Relaxed point defects in HfNb3C4 (Pm-3m)

Each is one defect in a periodic cell, named by the atoms that it adds and removes. Nearby atoms may have rearranged, and its site needn't be the most stable one. Unless it was free, the lattice is the bulk crystal's, which may come from another functional.

One interstitial C atom (C33Hf8Nb24), relaxed in r2SCAN with the lattice free:
65
Lattice="9.0752 -0.0794 -0.0068 -0.0794 9.0752 -0.0068 -0.0068 -0.0068 9.0707" pbc="T T T"
Nb 6.712 6.709 0.028
C 3.349 3.347 1.675
Nb 9.017 2.184 2.232
C 4.328 4.325 2.246
Nb 6.8 4.503 2.25
C 6.71 6.707 2.243
Nb 4.505 6.798 2.25
Nb 8.931 6.799 2.219
Nb 6.801 8.929 2.219
Nb 2.186 9.015 2.232
C 0.036 0.033 2.25
C 6.885 2.168 2.265
C 2.418 2.416 2.282
C 8.961 4.5 2.268
C 2.171 6.883 2.265
C 4.503 8.959 2.268
Nb 4.797 2.002 2.37
Nb 2.005 4.794 2.37
Hf 0.008 0.006 4.533
C 2.277 -0.001 4.535
Nb 2.209 2.206 4.543
C 4.554 2.192 4.532
C 0.002 2.274 4.535
Hf 4.486 4.484 4.508
C 6.749 4.467 4.517
Hf 9.002 4.479 4.549
C 2.194 4.552 4.532
C 4.47 6.747 4.517
Nb 6.746 6.744 4.466
C 8.997 6.748 4.53
Hf 4.482 9 4.549
C 6.751 8.995 4.53
Nb 6.855 2.185 4.585
Nb 2.188 6.852 4.585
C 0.007 0.004 6.801
Nb 2.258 0.025 6.817
Nb 4.497 2.225 6.755
C 6.802 2.201 6.793
Nb 0.028 2.255 6.817
C 2.26 2.257 6.788
Nb 2.227 4.495 6.755
C 4.491 4.489 6.77
Nb 6.755 4.481 6.771
C 9.02 4.47 6.791
C 6.743 6.74 6.782
C 2.203 6.799 6.793
Nb 4.483 6.752 6.771
Nb 8.997 6.761 6.81
C 4.473 9.018 6.791
Nb 6.763 8.995 6.81
C 4.637 2.144 8.98
Nb 6.765 2.217 8.987
Nb 2.323 2.321 9.032
Hf 4.455 4.452 9.033
C 6.738 4.473 9.044
Hf 9.02 4.468 9.038
C 2.146 4.635 8.98
C 4.475 6.736 9.044
C 8.995 6.745 9.042
Nb 2.219 6.762 8.987
Hf 4.47 9.017 9.038
C 6.747 8.992 9.042
Hf 0.025 0.023 9.061
C 2.285 0.01 9.064
C 0.013 2.283 9.064
